Relaxed structures from a DFT study of the bcc Mo(110) / about 10 Å of melt-quenched W2N / bcc Mo(110) junction

They can include metastable forms and reference structures, such as a clean host or a free molecule. Learned potentials proposed many of the starting structures, and made any amorphous part.

The stack (Mo120N22W44), relaxed in r2SCAN under constraints:
186
Lattice="8.9117 0 0 -4.4559 9.4523 0 0 0 44" pbc="T T F"
Mo 2.228 0 6.5
Mo 6.684 0 6.5
Mo 0 1.575 6.5
Mo 4.456 1.575 6.5
Mo 2.228 3.151 6.5
Mo 6.684 3.151 6.5
Mo 0 4.726 6.5
Mo 4.456 4.726 6.5
Mo -2.228 6.302 6.5
Mo 2.228 6.302 6.5
Mo 0 7.877 6.5
Mo 4.456 7.877 6.5
Mo 0 0 8.728
Mo 4.456 0 8.728
Mo 2.228 1.575 8.728
Mo 6.684 1.575 8.728
Mo 0 3.151 8.728
Mo 4.456 3.151 8.728
Mo -2.228 4.726 8.728
Mo 2.228 4.726 8.728
Mo 0 6.302 8.728
Mo 4.456 6.302 8.728
Mo -2.228 7.877 8.728
Mo 2.228 7.877 8.728
Mo -0.011 7.878 10.948
Mo 4.455 7.876 10.946
Mo 2.228 9.449 10.935
Mo 2.228 0 10.961
Mo -0.005 1.577 10.963
Mo 4.459 1.572 10.964
Mo 2.234 3.141 10.953
Mo 6.685 3.149 10.966
Mo 0.005 4.722 10.962
Mo 4.46 4.715 10.968
Mo -2.238 6.293 10.952
Mo 2.235 6.292 10.96
Mo -0.055 6.302 13.136
Mo 2.207 7.897 13.131
Mo -0.002 0.005 13.171
Mo 4.469 0.019 13.181
Mo 2.246 1.581 13.201
Mo 6.681 1.591 13.23
Mo 0.034 3.146 13.166
Mo 4.457 3.152 13.225
Mo -2.231 4.738 13.233
Mo 2.255 4.718 13.193
Mo 4.482 6.287 13.195
Mo -2.252 7.873 13.182
Mo 2.072 6.32 15.261
Mo -0.08 7.905 15.327
Mo 4.408 7.866 15.289
Mo -0.03 1.518 15.413
Mo 6.802 3.148 15.353
Mo 0.027 4.704 15.39
Mo -2.164 9.373 15.433
Mo 4.517 1.616 15.528
Mo 2.212 3.086 15.465
Mo 2.21 9.349 15.49
Mo 4.5 4.714 15.58
Mo -2.11 6.27 15.672
N 3.582 6.308 16.507
N -3.127 8.303 16.838
N 1.428 7.931 16.881
N 5.407 2.99 16.964
N -1.192 5.078 17.253
N -0.09 1.376 17.422
N 2.155 2.869 17.49
W 6.8 1.527 17.635
W 0.259 6.411 17.63
W 2.701 4.913 17.741
W 0.148 3.374 17.827
W -0.011 9.264 17.78
W 4.864 6.94 17.865
W 1.701 0.763 18.006
W 5.881 4.595 18.238
W 3.961 2.52 18.403
W 2.322 8.3 18.719
N -1.612 8.822 19.008
N 7.414 0.647 19.434
N 2.923 4.087 19.68
N -0.258 4.164 19.724
W 1.176 5.53 19.867
W 7.388 2.689 20.088
W 3.985 5.909 20.156
W -2.916 7.752 20.192
W -0.207 7.775 20.231
W 1.244 2.804 20.411
W 2.965 0.758 20.528
W 5.717 0.679 20.614
W -1.865 5.385 20.695
W 4.725 3.426 20.793
N 4.116 7.864 20.895
W -0.167 0.486 21.047
W 2.154 7.648 21.497
N 1.52 1.282 21.882
N 4.244 1.467 21.998
N 1.196 4.068 21.99
W 0.254 5.898 22.487
W 2.84 5.288 22.661
W 2.732 2.715 22.786
W -1.978 7.261 22.836
W -0.461 3.126 22.896
W 4.324 7.551 22.908
W 0.183 8.963 22.892
W 5.43 4.955 23.015
W 7.286 0.344 23.204
W 5.517 2.244 23.357
N -1.67 9.131 23.61
W 1.098 0.734 23.911
N 6.938 3.754 24.074
W 1.471 7.256 24.508
W -1.043 5.575 24.653
W 1.268 3.493 25.013
W 3.333 5.001 25.201
W 7.794 2.12 25.434
W -1.189 8.444 25.447
W 5.554 0.574 25.525
W 3.332 2.022 25.509
W 5.496 6.686 25.541
N 3.309 6.928 25.613
N -3.232 8.777 25.636
W 3.69 8.874 25.562
W 5.536 3.651 25.66
N 0.093 6.805 26.02
N 0.04 3.549 26.523
N -2.159 5.207 26.483
Mo 1.06 5.192 27.539
Mo 0.964 8.278 27.57
Mo 0.993 2.12 27.69
Mo 3.21 3.639 27.715
Mo -1.3 6.727 27.738
Mo 3.241 6.843 27.694
Mo -3.382 8.497 27.724
Mo 3.254 0.501 27.777
Mo 7.656 0.584 27.844
Mo 5.433 2.052 27.802
Mo -1.392 3.696 27.867
Mo 5.274 5.242 27.917
Mo 0.932 3.66 29.931
Mo 0.955 6.8 29.91
Mo 0.963 0.504 30.001
Mo 5.404 0.476 29.992
Mo 3.165 2.08 29.978
Mo 7.632 2.088 30.022
Mo 3.11 5.228 29.988
Mo -1.285 5.259 29.992
Mo 5.385 6.83 30.008
Mo -1.254 8.372 29.951
Mo 3.173 8.383 29.96
Mo 5.357 3.64 30.054
Mo 3.164 0.508 32.218
Mo 7.617 0.5 32.225
Mo 0.939 2.087 32.211
Mo 5.381 2.079 32.225
Mo -1.287 3.662 32.223
Mo 3.136 3.655 32.209
Mo 0.927 5.245 32.208
Mo 5.385 5.237 32.216
Mo -1.288 6.818 32.211
Mo 3.154 6.807 32.201
Mo -3.524 8.392 32.205
Mo 0.94 8.385 32.198
Mo 0.931 0.508 34.442
Mo 5.387 0.508 34.442
Mo 3.159 2.083 34.442
Mo 7.615 2.083 34.442
Mo 0.931 3.659 34.442
Mo 5.387 3.659 34.442
Mo -1.297 5.234 34.442
Mo 3.159 5.234 34.442
Mo 0.931 6.809 34.442
Mo 5.387 6.809 34.442
Mo -1.297 8.385 34.442
Mo 3.159 8.385 34.442
Mo 3.159 0.508 36.67
Mo 7.615 0.508 36.67
Mo 0.931 2.083 36.67
Mo 5.387 2.083 36.67
Mo -1.297 3.659 36.67
Mo 3.159 3.659 36.67
Mo 0.931 5.234 36.67
Mo 5.387 5.234 36.67
Mo -1.297 6.809 36.67
Mo 3.159 6.809 36.67
Mo -3.525 8.385 36.67
Mo 0.931 8.385 36.67

The stack (Mo120N22W44), relaxed in r2SCAN under constraints:
186
Lattice="8.9117 0 0 -4.4559 9.4523 0 0 0 44" pbc="T T F"
Mo 2.228 0 6.5
Mo 6.684 0 6.5
Mo 0 1.575 6.5
Mo 4.456 1.575 6.5
Mo 2.228 3.151 6.5
Mo 6.684 3.151 6.5
Mo 0 4.726 6.5
Mo 4.456 4.726 6.5
Mo -2.228 6.302 6.5
Mo 2.228 6.302 6.5
Mo 0 7.877 6.5
Mo 4.456 7.877 6.5
Mo 0 0 8.728
Mo 4.456 0 8.728
Mo 2.228 1.575 8.728
Mo 6.684 1.575 8.728
Mo 0 3.151 8.728
Mo 4.456 3.151 8.728
Mo -2.228 4.726 8.728
Mo 2.228 4.726 8.728
Mo 0 6.302 8.728
Mo 4.456 6.302 8.728
Mo -2.228 7.877 8.728
Mo 2.228 7.877 8.728
Mo 6.686 0.001 10.948
Mo 4.457 7.867 10.949
Mo -0.003 1.572 10.958
Mo 4.464 1.571 10.96
Mo 6.677 3.148 10.965
Mo 2.229 3.156 10.964
Mo -0.003 4.719 10.963
Mo 4.457 4.716 10.965
Mo -2.229 6.292 10.955
Mo 2.219 6.305 10.956
Mo -0.004 7.87 10.955
Mo -2.23 9.451 10.956
Mo 4.496 0.007 13.139
Mo 8.888 0.023 13.138
Mo 2.251 1.584 13.162
Mo 6.682 1.577 13.225
Mo 4.474 3.145 13.209
Mo -0.034 3.171 13.198
Mo 2.231 4.716 13.184
Mo 6.665 4.723 13.223
Mo -0.023 6.303 13.206
Mo 4.442 6.306 13.169
Mo -2.233 7.871 13.182
Mo 2.213 7.872 13.186
Mo 0.068 1.568 15.335
Mo 4.444 7.958 15.324
Mo -2.077 9.431 15.271
Mo 2.212 3.128 15.399
Mo 0.089 4.715 15.384
Mo 4.331 4.749 15.384
Mo 2.177 6.364 15.431
Mo 4.473 1.586 15.454
Mo -2.288 6.311 15.495
Mo -0.013 7.877 15.459
Mo 2.066 9.396 15.523
Mo 6.679 3.095 15.596
N 0.861 0.02 16.497
N -1.514 4.718 16.719
N -0.87 2.092 17.06
N 4.311 4.703 17.436
N 2.623 9.331 17.453
W 2.151 4.827 17.638
W 4.431 6.635 17.586
N -2.486 6.768 17.637
W -0.496 6.313 17.771
W 3.892 0.004 17.861
W 3.956 2.824 18.027
W 1.804 7.598 17.982
W 6.279 1.623 18.096
W -0.004 0.284 18.164
W -0.283 3.583 18.166
N 2.602 1.346 18.299
W 6.148 4.713 18.502
N 3.879 7.865 19.05
W -2.511 7.972 19.284
W 1.489 2.37 19.553
N 2.854 3.894 19.587
N 1.013 0.34 19.992
N 7.209 0.767 20.062
W 1.472 5.437 20.116
W -0.077 7.901 20.061
W 5.198 0.973 20.343
W 7.168 2.866 20.448
W -1.22 5.429 20.543
W 4.873 6.373 20.566
W 2.655 7.955 20.63
W 4.625 3.782 20.702
W 2.383 0.454 21.516
W -0.308 0.962 21.624
N 1.358 2.288 21.642
N 1.03 8.675 21.673
N 4.025 1.789 21.836
N 1.597 4.767 22.145
W -1.83 7.475 22.446
W 3.274 5.771 22.542
W 0.726 6.769 22.467
W -0.017 3.541 22.582
N -0.948 5.494 22.631
W 5.897 2.253 22.938
W 2.837 3.077 22.945
W 4.73 8.054 22.916
W 5.929 4.984 23.005
W 2.392 8.907 23.227
W 4.382 0.092 23.295
N -1.575 3.418 23.974
N 4.576 6.241 23.977
W 1.721 0.293 24.248
W 8.19 1.51 24.497
W -0.543 5.362 24.644
W 1.514 7.12 25.17
W 1.312 3.234 25.273
W 3.601 5.01 25.325
W 3.642 1.997 25.394
N 1.502 5.165 25.436
W -2.902 6.6 25.352
W 5.886 0.593 25.55
W 5.986 3.541 25.523
W -0.848 8.336 25.509
W 3.807 8.358 25.557
N 2.373 0.446 26.281
N -1.613 5.085 26.343
N 0.032 2.093 26.371
Mo 8.135 0.57 27.528
Mo -0.745 3.589 27.568
Mo 1.547 5.143 27.563
Mo -0.731 6.657 27.585
Mo 3.724 6.778 27.636
Mo -2.964 8.37 27.624
Mo 1.603 1.961 27.706
Mo 3.695 3.584 27.7
Mo 1.487 8.29 27.662
Mo 3.828 0.419 27.797
Mo 5.873 2.052 27.753
Mo 5.804 5.186 27.762
Mo 1.486 0.431 29.9
Mo 5.995 0.438 29.924
Mo -0.722 2.03 29.891
Mo 1.481 3.591 29.898
Mo 5.952 3.607 29.926
Mo -0.73 5.179 29.879
Mo 3.678 5.184 29.912
Mo 1.49 6.738 29.88
Mo -2.96 6.762 29.882
Mo -0.728 8.3 29.906
Mo 3.721 8.335 29.885
Mo 3.724 2.024 29.964
Mo 3.725 0.438 32.135
Mo 8.189 0.442 32.137
Mo 1.49 2.016 32.141
Mo 5.959 2.019 32.143
Mo -0.727 3.589 32.127
Mo 3.72 3.601 32.138
Mo 1.49 5.171 32.133
Mo 5.95 5.172 32.131
Mo -0.729 6.734 32.133
Mo 3.722 6.747 32.122
Mo -2.96 8.317 32.133
Mo 1.497 8.317 32.127
Mo 1.497 0.442 34.363
Mo 5.953 0.442 34.363
Mo -0.731 2.017 34.363
Mo 3.725 2.017 34.363
Mo 1.497 3.593 34.363
Mo 5.953 3.593 34.363
Mo -0.731 5.168 34.363
Mo 3.725 5.168 34.363
Mo -2.959 6.744 34.363
Mo 1.497 6.744 34.363
Mo -0.731 8.319 34.363
Mo 3.725 8.319 34.363
Mo 3.725 0.442 36.591
Mo 8.181 0.442 36.591
Mo 1.497 2.017 36.591
Mo 5.953 2.017 36.591
Mo -0.731 3.593 36.591
Mo 3.725 3.593 36.591
Mo 1.497 5.168 36.591
Mo 5.953 5.168 36.591
Mo -0.731 6.744 36.591
Mo 3.725 6.744 36.591
Mo -2.959 8.319 36.591
Mo 1.497 8.319 36.591

The stack (Mo120N22W44), relaxed in r2SCAN under constraints:
186
Lattice="8.9117 0 0 -4.4559 9.4523 0 0 0 44" pbc="T T F"
Mo 2.228 0 6.5
Mo 6.684 0 6.5
Mo 0 1.575 6.5
Mo 4.456 1.575 6.5
Mo 2.228 3.151 6.5
Mo 6.684 3.151 6.5
Mo 0 4.726 6.5
Mo 4.456 4.726 6.5
Mo -2.228 6.302 6.5
Mo 2.228 6.302 6.5
Mo 0 7.877 6.5
Mo 4.456 7.877 6.5
Mo 0 0 8.728
Mo 4.456 0 8.728
Mo 2.228 1.575 8.728
Mo 6.684 1.575 8.728
Mo 0 3.151 8.728
Mo 4.456 3.151 8.728
Mo -2.228 4.726 8.728
Mo 2.228 4.726 8.728
Mo 0 6.302 8.728
Mo 4.456 6.302 8.728
Mo -2.228 7.877 8.728
Mo 2.228 7.877 8.728
Mo 2.219 3.147 10.947
Mo 2.244 9.444 10.934
Mo 0.005 1.573 10.962
Mo 4.458 1.576 10.955
Mo 6.682 3.143 10.955
Mo -0.01 4.72 10.968
Mo 4.46 4.729 10.97
Mo -2.237 6.296 10.95
Mo 2.223 6.293 10.96
Mo 0 7.877 10.954
Mo 4.462 7.875 10.96
Mo -2.234 9.449 10.965
Mo 4.505 0 13.119
Mo 2.226 1.572 13.207
Mo 6.715 1.586 13.195
Mo 0.005 3.143 13.204
Mo 4.423 3.172 13.164
Mo 2.207 4.705 13.192
Mo -2.236 4.756 13.228
Mo -0.049 6.28 13.16
Mo 4.445 6.311 13.205
Mo -2.239 7.868 13.181
Mo 2.253 7.885 13.166
Mo -4.449 9.438 13.225
Mo 2.024 6.318 15.234
Mo 6.579 3.073 15.271
Mo -2.033 9.413 15.263
Mo 4.48 1.582 15.392
Mo 2.277 3.15 15.449
Mo -2.188 6.245 15.447
Mo 0.012 7.892 15.388
Mo 2.197 9.432 15.394
Mo 4.452 4.847 15.513
Mo 0.095 1.511 15.602
Mo -0.015 4.587 15.619
Mo 4.511 7.906 15.644
N 1.067 0.086 16.681
N -0.839 2.91 16.673
N 3.451 6.389 16.672
N -1.415 5.436 17.15
W 4.502 3.086 17.52
W 2.341 4.922 17.558
W 2.366 7.884 17.58
W 6.871 1.486 17.666
W 4.52 0.065 17.778
W 2.35 1.477 17.841
W -0.059 6.658 17.905
W 4.492 9.312 18.338
N 5.35 7.394 18.393
N 6.279 3.354 18.468
W -0.673 3.948 18.465
W 5.919 5.493 18.547
N -0.527 1.664 19.2
W -1.898 8.14 19.263
N 5.682 0.663 19.457
W 3.736 7.092 19.738
N 2.15 2.053 19.758
W 3.313 3.76 19.781
W 1.244 5.502 20.053
W 0.99 8.165 20.184
W 3.843 1.102 20.369
W 5.959 3.257 20.407
W 0.589 3.025 20.564
W -1.32 5.811 20.663
W 7.389 0.592 20.814
N 3.08 5.516 20.876
W 5.04 5.399 21.387
N 2.919 8.074 21.375
W -3.608 8.669 21.417
N 0.24 1.237 21.941
N 6.681 2.189 21.933
W -1.029 8.371 21.927
N 3.559 2.354 22.003
W 2.688 4.204 22.438
W 2.204 1.092 22.815
W 0.31 5.66 22.785
W 1.491 8.302 22.899
W 5.078 1.323 22.957
W 6.807 3.899 23.088
W 0.432 3.022 23.286
W -2.413 6.506 23.374
W 3.936 7.416 23.437
W 7.759 0.923 23.588
N 2.425 5.859 23.587
N -0.328 7.427 23.74
N 2.283 3.119 24.238
N 5.21 3.201 24.274
N 2.078 0.216 24.583
N 4.157 9.016 24.684
W -0.563 9.099 24.883
W 1.43 4.722 25.366
W 5.941 1.722 25.556
W 6.008 4.81 25.609
W -0.726 6.402 25.623
W -0.757 3.238 25.69
W 3.712 3.245 25.723
W 3.66 6.135 25.681
W -3.233 8.1 25.658
W 2.485 8.515 25.688
W 1.444 1.708 25.756
N 1.493 6.71 25.85
N 0.673 9.383 26.334
Mo 1.519 6.454 27.848
Mo -0.761 8.063 27.799
Mo 1.507 0.14 27.935
Mo -0.717 1.663 27.875
Mo 3.739 1.688 27.881
Mo 1.501 3.304 27.91
Mo 5.982 3.259 27.914
Mo -0.701 4.848 27.894
Mo 3.759 4.785 27.929
Mo -2.926 6.423 27.865
Mo 3.785 7.936 28.009
Mo 6.07 0.159 28.089
Mo 3.752 0.116 30.147
Mo 1.528 1.689 30.133
Mo -0.699 3.268 30.127
Mo 3.755 3.255 30.123
Mo 1.534 4.831 30.14
Mo 5.99 4.847 30.132
Mo -0.69 6.427 30.094
Mo -2.897 7.987 30.145
Mo 8.244 0.125 30.179
Mo 5.988 1.71 30.182
Mo 3.761 6.413 30.156
Mo 1.517 7.983 30.167
Mo 1.537 0.114 32.382
Mo 5.991 0.119 32.389
Mo -0.687 1.699 32.374
Mo 3.756 1.689 32.368
Mo 1.535 3.269 32.366
Mo 5.99 3.279 32.373
Mo -0.692 4.848 32.367
Mo 3.763 4.84 32.381
Mo -2.916 6.422 32.36
Mo 1.529 6.415 32.369
Mo -0.692 7.993 32.364
Mo 3.762 7.992 32.368
Mo 3.764 0.116 34.603
Mo 8.22 0.116 34.603
Mo 1.536 1.692 34.603
Mo 5.992 1.692 34.603
Mo -0.692 3.267 34.603
Mo 3.764 3.267 34.603
Mo 1.536 4.843 34.603
Mo 5.992 4.843 34.603
Mo -0.692 6.418 34.603
Mo 3.764 6.418 34.603
Mo -2.92 7.993 34.603
Mo 1.536 7.993 34.603
Mo 1.536 0.116 36.831
Mo 5.992 0.116 36.831
Mo -0.692 1.692 36.831
Mo 3.764 1.692 36.831
Mo 1.536 3.267 36.831
Mo 5.992 3.267 36.831
Mo -0.692 4.843 36.831
Mo 3.764 4.843 36.831
Mo -2.92 6.418 36.831
Mo 1.536 6.418 36.831
Mo -0.692 7.993 36.831
Mo 3.764 7.993 36.831

One of the parted halves (Mo60N), relaxed in r2SCAN with the first 24 atoms held:
61
Lattice="8.9117 0 0 -4.4559 9.4523 0 0 0 44" pbc="T T F"
Mo 2.228 0 6.5
Mo 6.684 0 6.5
Mo 0 1.575 6.5
Mo 4.456 1.575 6.5
Mo 2.228 3.151 6.5
Mo 6.684 3.151 6.5
Mo 0 4.726 6.5
Mo 4.456 4.726 6.5
Mo -2.228 6.302 6.5
Mo 2.228 6.302 6.5
Mo 0 7.877 6.5
Mo 4.456 7.877 6.5
Mo 0 0 8.728
Mo 4.456 0 8.728
Mo 2.228 1.575 8.728
Mo 6.684 1.575 8.728
Mo 0 3.151 8.728
Mo 4.456 3.151 8.728
Mo -2.228 4.726 8.728
Mo 2.228 4.726 8.728
Mo 0 6.302 8.728
Mo 4.456 6.302 8.728
Mo -2.228 7.877 8.728
Mo 2.228 7.877 8.728
Mo 2.234 0 10.951
Mo -0.001 1.569 10.964
Mo 4.455 1.58 10.964
Mo 2.222 3.154 10.955
Mo 6.69 3.151 10.951
Mo 0 4.725 10.96
Mo 4.458 4.722 10.955
Mo -2.233 6.301 10.96
Mo 2.233 6.303 10.961
Mo -0.001 7.878 10.961
Mo 4.459 7.878 10.954
Mo 2.222 9.451 10.955
Mo 0.012 0.016 13.17
Mo 4.451 -0.001 13.194
Mo 2.229 1.578 13.203
Mo 6.684 1.572 13.203
Mo 4.467 3.134 13.172
Mo -0.003 3.151 13.194
Mo 2.236 4.719 13.213
Mo 6.68 4.718 13.208
Mo 0.007 6.301 13.184
Mo 4.46 6.302 13.205
Mo -2.233 7.888 13.209
Mo 2.237 7.884 13.211
Mo 2.229 0.004 15.332
Mo 0.004 1.528 15.311
Mo 4.459 1.62 15.314
Mo 6.682 3.147 15.332
Mo 2.233 3.154 15.301
Mo -0.009 4.707 15.347
Mo -2.107 6.301 15.317
Mo -0.01 7.888 15.342
Mo 2.237 9.448 15.301
Mo 4.459 4.764 15.409
Mo 2.113 6.303 15.391
Mo 4.452 7.834 15.41
N 3.868 6.297 16.464

One of the parted halves (Mo60N21W44), relaxed in r2SCAN with the first 24 atoms held:
125
Lattice="8.9117 0 0 -4.4559 9.4523 0 0 0 44" pbc="T T F"
Mo 0.931 0.508 34.442
Mo 5.387 0.508 34.442
Mo 3.159 2.083 34.442
Mo 7.615 2.083 34.442
Mo 0.931 3.659 34.442
Mo 5.387 3.659 34.442
Mo -1.297 5.234 34.442
Mo 3.159 5.234 34.442
Mo 0.931 6.809 34.442
Mo 5.387 6.809 34.442
Mo -1.297 8.385 34.442
Mo 3.159 8.385 34.442
Mo 3.159 0.508 36.67
Mo 7.615 0.508 36.67
Mo 0.931 2.083 36.67
Mo 5.387 2.083 36.67
Mo -1.297 3.659 36.67
Mo 3.159 3.659 36.67
Mo 0.931 5.234 36.67
Mo 5.387 5.234 36.67
Mo -1.297 6.809 36.67
Mo 3.159 6.809 36.67
Mo -3.525 8.385 36.67
Mo 0.931 8.385 36.67
N -3.378 8.653 16.892
N 1.005 7.938 17.077
N -0.221 1.592 17.189
N -1.043 4.941 17.293
N 2.213 2.785 17.428
N 5.634 3.021 17.424
W 4.775 7.122 17.646
W 1.642 0.787 17.822
W 0.266 6.305 17.777
W 6.894 1.522 17.912
W 0.309 3.356 17.93
W 2.761 5.061 17.918
W 0.074 9.298 18.049
W 6.149 4.835 18.157
W 4.019 2.547 18.318
W 2.435 8.008 18.685
N -1.64 8.749 18.87
N 7.53 0.384 19.489
N 3.018 3.944 19.667
N -0.276 4.038 19.735
W -2.981 7.541 19.871
W 1.28 5.354 19.987
W 7.493 2.469 20.236
W 3.989 5.826 20.202
W -0.273 7.629 20.191
W 1.24 2.646 20.382
W 2.863 0.558 20.482
W 5.632 0.615 20.468
W -1.927 5.191 20.683
W 4.797 3.374 20.815
W -0.11 0.276 21.156
N 4.351 7.666 21.169
W 2.21 7.583 21.448
N 1.524 1.125 21.902
N 4.244 1.373 21.904
N 1.202 4.012 21.897
W 0.222 5.881 22.453
W 2.713 2.575 22.751
W 2.746 5.165 22.774
W -2.085 7.137 22.791
W 0.15 8.876 22.817
W -0.418 3.104 22.882
W 5.297 4.889 23.097
W 7.243 0.29 23.197
W 4.146 7.401 23.237
W 5.491 2.183 23.348
N -1.709 8.988 23.557
W 1.084 0.636 23.942
N 6.934 3.691 24.059
W 1.45 7.249 24.486
W -1.095 5.548 24.596
W 1.297 3.503 24.981
W 7.783 2.125 25.411
W 3.313 5.03 25.36
W -1.183 8.413 25.423
W 5.524 0.554 25.516
W 3.319 2.008 25.477
N 3.335 6.998 25.508
W 5.506 6.679 25.571
W 3.669 8.934 25.648
W 5.516 3.627 25.653
N -3.233 8.765 25.657
N 0.055 6.749 25.977
N 0.043 3.55 26.488
N -2.159 5.196 26.474
Mo 1.055 5.182 27.526
Mo 0.969 8.293 27.593
Mo 0.982 2.118 27.664
Mo 3.204 3.63 27.734
Mo -1.284 6.722 27.73
Mo 3.225 6.844 27.687
Mo -3.375 8.491 27.743
Mo 3.251 0.495 27.771
Mo 5.419 2.057 27.8
Mo -1.396 3.694 27.846
Mo 7.636 0.601 27.877
Mo 5.276 5.241 27.916
Mo 0.926 3.66 29.928
Mo 0.949 6.801 29.906
Mo 0.963 0.506 30.002
Mo 5.392 0.472 29.992
Mo 3.158 2.08 29.978
Mo 7.629 2.093 30.025
Mo 3.107 5.234 29.98
Mo -1.288 5.254 29.988
Mo 5.382 6.826 30.004
Mo -1.258 8.369 29.954
Mo 3.171 8.379 29.967
Mo 5.356 3.639 30.056
Mo 3.162 0.51 32.217
Mo 7.613 0.502 32.224
Mo 0.936 2.089 32.213
Mo 5.379 2.08 32.226
Mo -1.289 3.663 32.225
Mo 3.134 3.657 32.208
Mo 0.926 5.243 32.205
Mo 5.382 5.238 32.215
Mo -1.29 6.818 32.209
Mo 3.153 6.808 32.202
Mo -3.524 8.393 32.208
Mo 0.937 8.384 32.2

One of the parted halves (Mo60N2), relaxed in r2SCAN with the first 24 atoms held:
62
Lattice="8.9117 0 0 -4.4559 9.4523 0 0 0 44" pbc="T T F"
Mo 2.228 0 6.5
Mo 6.684 0 6.5
Mo 0 1.575 6.5
Mo 4.456 1.575 6.5
Mo 2.228 3.151 6.5
Mo 6.684 3.151 6.5
Mo 0 4.726 6.5
Mo 4.456 4.726 6.5
Mo -2.228 6.302 6.5
Mo 2.228 6.302 6.5
Mo 0 7.877 6.5
Mo 4.456 7.877 6.5
Mo 0 0 8.728
Mo 4.456 0 8.728
Mo 2.228 1.575 8.728
Mo 6.684 1.575 8.728
Mo 0 3.151 8.728
Mo 4.456 3.151 8.728
Mo -2.228 4.726 8.728
Mo 2.228 4.726 8.728
Mo 0 6.302 8.728
Mo 4.456 6.302 8.728
Mo -2.228 7.877 8.728
Mo 2.228 7.877 8.728
Mo 6.675 3.148 10.947
Mo 4.447 7.874 10.947
Mo 6.69 0.007 10.965
Mo 0.004 1.581 10.95
Mo 4.449 1.577 10.953
Mo 2.233 3.148 10.955
Mo -0.003 4.721 10.968
Mo 4.462 4.733 10.965
Mo -2.224 6.307 10.95
Mo 2.221 6.303 10.953
Mo 0.005 7.875 10.955
Mo -2.231 9.446 10.968
Mo 4.451 0.002 13.188
Mo 8.909 0 13.204
Mo 2.222 1.59 13.206
Mo 6.679 1.565 13.181
Mo 4.462 3.14 13.204
Mo -0.021 3.165 13.183
Mo 2.222 4.728 13.187
Mo 6.681 4.727 13.204
Mo -0.007 6.317 13.207
Mo 4.451 6.291 13.18
Mo -2.249 7.891 13.183
Mo 2.234 7.867 13.203
Mo 6.568 0.048 15.313
Mo 4.463 1.588 15.347
Mo 2.237 3.141 15.315
Mo 4.339 4.775 15.311
Mo 2.234 6.315 15.348
Mo 0.01 7.867 15.315
Mo -0.006 1.542 15.386
Mo 6.685 3.194 15.408
Mo 0.099 4.695 15.375
Mo -2.235 6.267 15.387
Mo 4.456 7.919 15.407
Mo -2.131 9.42 15.376
N 0.573 0.012 16.454
N -1.65 4.738 16.455

One of the parted halves (Mo60N20W44), relaxed in r2SCAN with the first 24 atoms held:
124
Lattice="8.9117 0 0 -4.4559 9.4523 0 0 0 44" pbc="T T F"
Mo 1.497 0.442 34.363
Mo 5.953 0.442 34.363
Mo -0.731 2.017 34.363
Mo 3.725 2.017 34.363
Mo 1.497 3.593 34.363
Mo 5.953 3.593 34.363
Mo -0.731 5.168 34.363
Mo 3.725 5.168 34.363
Mo -2.959 6.744 34.363
Mo 1.497 6.744 34.363
Mo -0.731 8.319 34.363
Mo 3.725 8.319 34.363
Mo 3.725 0.442 36.591
Mo 8.181 0.442 36.591
Mo 1.497 2.017 36.591
Mo 5.953 2.017 36.591
Mo -0.731 3.593 36.591
Mo 3.725 3.593 36.591
Mo 1.497 5.168 36.591
Mo 5.953 5.168 36.591
Mo -0.731 6.744 36.591
Mo 3.725 6.744 36.591
Mo -2.959 8.319 36.591
Mo 1.497 8.319 36.591
N 3.066 5.243 16.687
N 7.434 2.258 17.176
N 2.941 8.668 17.177
W 1.165 5.629 17.285
N -3.123 6.825 17.395
W 3.816 6.907 17.386
N 2.279 2.026 18.009
W 3.294 3.769 18.008
W -1.034 6.806 18.018
W 5.649 2.445 18.071
W -0.713 3.818 18.144
W 1.249 8.223 18.072
W 3.635 0.68 18.262
W 7.942 0.755 18.351
W 5.817 5.074 18.585
W -3.011 8.481 18.728
N 4.066 7.587 19.289
W 1.139 2.652 19.536
N 0.596 0.69 19.644
N 2.645 4.029 19.834
W 1.295 5.612 19.838
N 7.066 0.716 20.212
W -0.672 7.991 20.31
W 5.037 0.955 20.409
W 6.979 2.886 20.369
W 2.524 7.935 20.546
W -1.321 5.416 20.602
W 4.526 3.987 20.721
W 5.266 6.816 20.725
W 1.815 0.089 21.209
N 1.271 2.233 21.608
W 8.372 1.057 21.749
N 0.817 8.666 21.655
N 4.074 2.164 21.755
N 1.494 4.847 22.124
W 3.226 5.816 22.361
W 0.611 6.735 22.429
W -0.091 3.535 22.549
N -1.086 5.422 22.678
W 3.987 0.358 22.922
W 5.79 2.353 22.931
W 2.72 3.124 22.898
W -1.865 7.435 22.872
W 5.845 4.942 22.994
W 4.546 8.113 23.042
W 2.108 8.866 23.262
N 4.447 6.186 23.919
W 1.663 0.321 24.331
W 8.103 1.444 24.503
N -0.735 3.457 24.492
W -0.625 5.501 24.655
W 3.614 2.044 25.339
W 3.556 4.95 25.273
W -2.996 6.627 25.319
W 1.553 7.077 25.252
W 1.199 3.204 25.364
N 1.461 5.124 25.424
W -0.769 8.393 25.374
W 5.837 0.616 25.459
W 6.153 3.592 25.457
W 3.769 8.398 25.622
N 2.416 0.454 26.248
N -1.58 5.064 26.419
N 0.008 2.031 26.48
Mo 8.104 0.56 27.606
Mo 1.559 5.124 27.573
Mo -0.738 6.66 27.561
Mo 3.715 6.76 27.635
Mo -2.93 8.369 27.573
Mo 1.626 1.957 27.729
Mo 5.869 2.048 27.703
Mo -0.745 3.571 27.662
Mo 3.72 3.583 27.666
Mo 1.473 8.296 27.656
Mo 3.836 0.407 27.774
Mo 5.794 5.191 27.76
Mo 1.488 0.421 29.903
Mo 5.984 0.437 29.928
Mo -0.728 2.026 29.915
Mo 1.499 3.583 29.901
Mo 5.947 3.608 29.919
Mo -0.729 5.186 29.886
Mo 3.678 5.183 29.91
Mo 1.481 6.729 29.875
Mo -2.959 6.763 29.873
Mo -0.731 8.302 29.895
Mo 3.725 8.33 29.877
Mo 3.74 2.023 29.952
Mo 3.724 0.436 32.134
Mo 8.187 0.438 32.143
Mo 1.496 2.016 32.141
Mo 5.957 2.019 32.146
Mo -0.728 3.588 32.128
Mo 3.723 3.596 32.139
Mo 1.49 5.172 32.137
Mo 5.95 5.174 32.13
Mo -0.73 6.732 32.132
Mo 3.722 6.743 32.118
Mo -2.958 8.318 32.13
Mo 1.497 8.317 32.124
